Relaxed point defects in In3GaAs4 (P-43m)

Each is one defect in a periodic cell, named by the atoms that it adds and removes. Nearby atoms may have rearranged, and its site needn't be the most stable one. Unless it was free, the lattice is the bulk crystal's, which may come from another functional.

One interstitial N atom (As24Ga6In18N, charge +2, atomic moments summing to 0.6 μB), loosely relaxed in HSE06:
49
Lattice="-5.9729 -5.9729 5.9729 -5.9729 5.9729 5.9729 -5.9729 0 -11.9458" pbc="T T T"
As -7.201 1.227 -7.579
In -8.96 -2.892 -5.976
In -8.967 2.021 -5.976
Ga -11.979 -5.732 -5.876
Ga -5.86 -0.085 -5.947
As -10.543 -4.337 -4.476
As -7.4 -1.393 -4.515
As -4.557 1.448 -4.525
As -10.719 1.209 -4.369
In -14.829 0.207 -3.072
In -12.023 -2.798 -2.955
In -2.965 0.035 -2.967
In -11.851 3.169 -3.024
In -5.957 -2.902 -2.944
In -8.95 -0.064 -2.87
As -7.389 1.486 -1.468
As -13.345 1.64 -1.502
As -4.511 -1.369 -1.405
As -10.356 4.522 -1.388
As -10.561 -1.405 -1.326
As -16.201 -1.133 -1.174
Ga -11.912 0.244 -0.101
In -8.969 -2.989 0.043
N -14.938 -1.816 0.016
Ga -5.972 0.058 -0.004
In -8.816 2.987 0.098
As -13.655 -1.134 1.177
As -7.424 -1.376 1.4
As -10.515 1.525 1.464
As -4.553 1.484 1.46
As -7.28 4.557 1.57
In -12.134 -2.92 2.775
In -5.975 -2.901 2.943
In -2.983 -0.058 2.859
In -8.969 0.033 2.954
In -15.025 0.209 3.069
In -5.775 3.051 3.193
As -10.63 -1.411 4.394
As -7.396 -4.446 4.504
As -4.536 -1.384 4.508
As -7.382 1.447 4.518
As -13.344 1.49 4.569
In -9.1 -2.987 5.865
Ga -6.091 -0.091 5.941
In -8.947 2.981 5.923
Ga -11.942 -0.008 5.97
As -7.348 4.557 7.297
As -7.562 -1.457 7.359
As -10.54 1.488 7.377

One interstitial N atom (As24Ga6In18N, charge +1, atomic moments summing to 1.2 μB), loosely relaxed in HSE06:
49
Lattice="-5.9729 -5.9729 5.9729 -5.9729 5.9729 5.9729 -5.9729 0 -11.9458" pbc="T T T"
As -7.464 1.498 -7.408
In -9.054 -2.967 -6.02
Ga -6.079 0.019 -5.99
In -8.983 3.064 -5.928
As -10.624 -4.494 -4.609
As -7.518 -1.412 -4.566
As -10.55 1.463 -4.567
As -4.643 1.421 -4.533
In -2.941 0.085 -3.052
In -12.027 -2.953 -3.033
In -9.026 0.043 -2.992
In -11.986 3.007 -3.024
In -14.875 -0.007 -2.949
N -8.446 -4.38 -1.571
As -4.469 -1.359 -1.48
As -10.678 -1.318 -1.49
As -7.426 1.441 -1.479
As -13.414 1.5 -1.425
As -10.598 4.551 -1.416
In -9.277 -2.967 -0.105
Ga -5.997 -0.004 -0.06
In -8.953 3.013 -0.077
Ga -12.04 0.08 0.022
As -7.456 -1.538 1.253
As -1.462 -1.407 1.399
As -10.459 1.425 1.371
As -4.566 1.429 1.384
As -7.407 4.545 1.397
As -13.454 -1.298 1.531
In -11.743 3.198 2.747
In -5.978 -2.965 2.894
In -8.887 -0.038 2.891
In -12.006 -2.939 2.971
In -3.004 0.036 2.964
In -15.15 0.103 3.005
In -5.958 2.992 2.951
As -7.371 -4.506 4.473
As -10.43 -1.478 4.459
As -4.583 -1.402 4.474
As -7.404 1.435 4.468
As -12.686 1.707 4.802
In -8.941 -3.036 5.938
Ga -5.994 0.019 5.93
In -8.938 2.986 5.914
Ga -6.009 5.966 5.912
Ga -11.671 -0.198 6.123
As -7.447 -1.41 7.35
As -10.411 1.442 7.441
As -10.519 -1.42 10.484

One interstitial N atom (As24Ga6In18N, atomic moments summing to 0.7 μB), loosely relaxed in HSE06:
49
Lattice="-5.9729 -5.9729 5.9729 -5.9729 5.9729 5.9729 -5.9729 0 -11.9458" pbc="T T T"
As -10.5 -1.433 -7.413
As -7.382 1.441 -7.438
As -10.499 4.502 -7.416
In -8.833 -2.875 -6.021
Ga -11.93 -0.007 -5.961
Ga -5.942 0.044 -6.001
In -8.94 2.958 -5.986
N -11.723 -4.737 -4.962
As -4.53 1.467 -4.589
As -13.348 -1.436 -4.523
As -7.336 -1.368 -4.522
As -10.485 1.421 -4.537
As -10.203 -4.173 -4.171
In -3.047 -0.037 -3.081
In -5.964 -2.964 -2.956
In -14.92 -0.021 -2.975
In -8.928 0.021 -2.971
In -11.932 2.964 -3.006
In -11.92 -2.796 -2.808
As -4.53 -1.427 -1.426
As -13.361 1.426 -1.426
As -7.366 1.448 -1.435
As -10.51 4.531 -1.447
As -10.453 -1.295 -1.295
In -8.905 -2.96 0.01
Ga -5.949 0.007 0.005
In -8.954 2.969 -0.017
Ga -11.928 0.079 0.094
As -13.343 -1.463 1.425
As -4.514 1.431 1.425
As -7.403 4.505 1.418
As -7.362 -1.425 1.453
As -10.483 1.476 1.5
In -11.893 -2.981 2.997
In -5.961 -3.013 2.999
In -8.933 -0.013 3.003
In -2.963 -0.006 2.955
In -5.954 2.966 2.971
In -14.817 -0.07 3.051
As -7.488 -4.592 4.408
As -7.382 1.424 4.54
As -10.458 -1.454 4.569
As -13.328 1.43 4.581
Ga -6.179 5.808 5.826
In -8.879 -3.039 5.979
Ga -11.918 -0.037 5.994
In -9.01 2.907 5.954
As -10.52 1.39 7.432
As -7.484 4.426 7.398

One interstitial N atom (As24Ga6In18N, charge -1), loosely relaxed in HSE06:
49
Lattice="-5.9729 -5.9729 5.9729 -5.9729 5.9729 5.9729 -5.9729 0 -11.9458" pbc="T T T"
As -10.525 -1.485 -7.37
As -7.443 1.393 -7.392
In -8.768 -2.918 -6.025
Ga -11.931 0.004 -5.961
Ga -5.893 0.056 -6.001
In -8.951 2.997 -5.978
N -11.666 -4.594 -4.695
As -7.29 -1.352 -4.557
As -10.472 1.422 -4.544
As -9.966 -4.139 -4.121
In -12.14 -3.098 -3.117
In -3.024 -0.048 -3.07
In -5.961 -2.966 -2.969
In -8.966 -0.071 -2.99
In -5.926 2.943 -3.002
In -11.914 2.989 -3.028
In -14.938 0.01 -2.921
As -10.604 -1.469 -1.496
As -13.29 1.422 -1.459
As -7.391 1.404 -1.462
As -10.47 4.543 -1.467
As -4.523 -1.431 -1.417
As -16.516 -1.348 -1.323
In -8.945 -2.937 -0.096
Ga -11.842 0.017 0.008
Ga -5.943 0.031 0.021
In -8.939 2.961 -0.032
Ga -0.198 0.078 0.067
As -10.444 -4.505 1.371
As -13.281 -1.482 1.396
As -7.387 -1.434 1.407
As -7.384 4.498 1.42
As -10.477 1.463 1.472
As -4.516 1.457 1.476
In -6.007 -3.001 3
In -14.734 -0.087 3.036
In -3.007 -0.069 3
In -8.936 -0.023 2.98
In -5.929 3.036 3.046
As -7.51 -4.573 4.436
As -10.504 -1.446 4.538
As -7.386 1.424 4.525
As -13.288 1.425 4.6
In -8.939 -3.006 5.951
Ga -11.901 -0.017 6.016
In -8.996 2.907 5.971
As -7.463 -1.378 7.386
As -7.489 4.446 7.403
As -10.52 1.41 7.463

One interstitial N atom (As24Ga6In18N, charge -3), loosely relaxed in HSE06:
49
Lattice="-5.9729 -5.9729 5.9729 -5.9729 5.9729 5.9729 -5.9729 0 -11.9458" pbc="T T T"
In -8.981 -0.077 -8.927
As -7.393 1.453 -7.507
As -10.428 -1.524 -7.283
Ga -11.915 -0.028 -5.974
Ga -5.938 0.076 -6.043
In -8.953 2.899 -6.002
In -8.76 -3.197 -5.747
As -10.708 -4.592 -4.601
As -7.362 -1.241 -4.598
As -4.478 1.456 -4.585
As -10.506 1.415 -4.531
In -11.861 -2.927 -2.984
In -8.971 -0.055 -2.952
In -3.072 -0.084 -3.014
In -5.935 2.908 -2.986
In -11.88 3.066 -3.032
As -13.363 1.478 -1.614
As -4.673 -1.526 -1.518
As -10.42 4.674 -1.543
As -16.476 -1.43 -1.416
As -7.387 1.414 -1.42
As -10.583 -1.339 -1.349
In -8.948 -2.922 -0.062
In -8.94 3.051 -0.09
Ga -5.939 -0.021 -0.001
Ga -0.132 -0.005 -0.041
Ga -12.369 0.461 0.446
As -13.371 -1.613 1.431
As -4.511 1.414 1.448
As -10.311 1.474 1.445
As -7.356 -1.455 1.454
As -7.391 4.482 1.48
N -13.507 1.55 1.562
In -14.738 0.204 2.777
In -12.173 2.787 2.777
In -5.922 -2.969 3.04
In -8.894 -0.022 2.999
In -5.942 2.952 3.022
As -7.472 -4.567 4.442
As -10.522 -1.428 4.543
As -7.391 1.422 4.578
As -13.334 1.388 4.719
In -8.958 -3.009 5.94
In -9.04 2.977 5.915
Ga -11.943 -0.014 6.087
As -7.4 -1.468 7.371
As -10.497 1.421 7.448
As -7.472 4.495 7.356
In -8.929 -0.032 8.925

One interstitial N atom (As24Ga6In18N, charge +3), loosely relaxed in HSE06:
49
Lattice="-5.9729 -5.9729 5.9729 -5.9729 5.9729 5.9729 -5.9729 0 -11.9458" pbc="T T T"
As -7.437 1.319 -7.444
As -10.442 -1.538 -7.341
Ga -5.484 0.262 -6.464
In -8.93 2.956 -5.992
In -8.887 -3.048 -5.855
As -10.466 1.304 -4.595
As -10.501 -4.624 -4.528
As -7.463 -0.199 -4.457
As -4.502 1.321 -4.515
N -7.551 -1.903 -4.38
In -11.983 -3.055 -3.079
In -12.015 2.907 -3.053
In -2.92 -0.163 -2.986
In -5.954 2.958 -3.018
In -9.535 0.189 -2.438
As -4.584 -1.539 -1.513
As -7.349 1.276 -1.51
As -10.435 4.355 -1.531
As -13.363 1.389 -1.397
As -10.692 -1.69 -1.234
Ga -5.935 -0.152 0.011
In -8.906 2.893 0.026
In -8.837 -3.053 0.051
Ga -12.019 -0.06 0.073
As -4.525 1.32 1.413
As -10.541 1.386 1.411
As -7.334 4.433 1.401
As -13.402 -1.512 1.454
As -7.377 -1.49 1.502
In -3.005 -0.17 2.934
In -12.047 2.927 2.911
In -5.928 -3.08 3.027
In -14.912 -0.068 2.966
In -8.988 -0.056 2.998
In -5.946 2.857 2.973
As -7.396 -4.636 4.521
As -10.494 -1.534 4.538
As -7.394 1.339 4.528
As -13.382 1.354 4.518
As -4.535 4.439 4.516
Ga -11.905 -0.07 5.949
Ga -6 -0.139 5.94
In -8.992 2.872 5.91
Ga -5.949 5.892 5.934
In -8.948 -3.103 5.962
As -7.415 4.443 7.319
As -7.457 -1.489 7.404
As -10.512 1.365 7.403
In -8.981 -0.04 8.982

One interstitial N atom (As24Ga6In18N, charge -2, atomic moments summing to 0.7 μB), loosely relaxed in HSE06:
49
Lattice="-5.9729 -5.9729 5.9729 -5.9729 5.9729 5.9729 -5.9729 0 -11.9458" pbc="T T T"
In -8.962 -0.066 -8.947
As -7.367 1.443 -7.512
As -10.435 -1.504 -7.318
Ga -11.918 -0.027 -5.986
Ga -5.929 0.075 -6.03
In -8.946 2.887 -6.019
In -8.759 -3.117 -5.811
As -10.608 -4.589 -4.596
As -7.372 -1.239 -4.581
As -4.479 1.455 -4.568
As -10.504 1.412 -4.544
In -11.824 -2.931 -2.982
In -3.052 -0.075 -3.003
In -5.944 2.902 -2.968
In -11.88 3.061 -3.047
In -8.995 -0.046 -2.939
As -13.371 1.48 -1.616
As -4.654 -1.512 -1.5
As -10.443 4.65 -1.525
As -16.456 -1.453 -1.445
As -7.415 1.415 -1.407
As -10.597 -1.333 -1.336
In -8.971 3.044 -0.066
In -8.967 -2.909 -0.047
Ga -5.963 -0.02 0.004
Ga -12.401 0.419 0.409
As -13.378 -1.626 1.434
As -4.515 1.403 1.437
As -7.38 -1.44 1.462
As -10.404 1.472 1.453
As -7.398 4.494 1.465
N -13.528 1.544 1.562
In -14.735 0.135 2.84
In -12.172 2.858 2.842
In -5.933 -2.972 3.03
In -8.939 -0.021 3.009
In -5.95 2.949 2.998
As -7.444 -4.574 4.47
As -10.526 -1.445 4.554
As -7.396 1.418 4.555
As -13.353 1.4 4.712
In -9.018 2.978 5.918
Ga -6.027 5.955 5.911
In -8.949 -3.02 5.95
Ga -11.931 -0.011 6.07
As -7.438 4.522 7.34
As -7.377 -1.482 7.371
As -10.491 1.428 7.44
In -8.925 -0.042 8.909
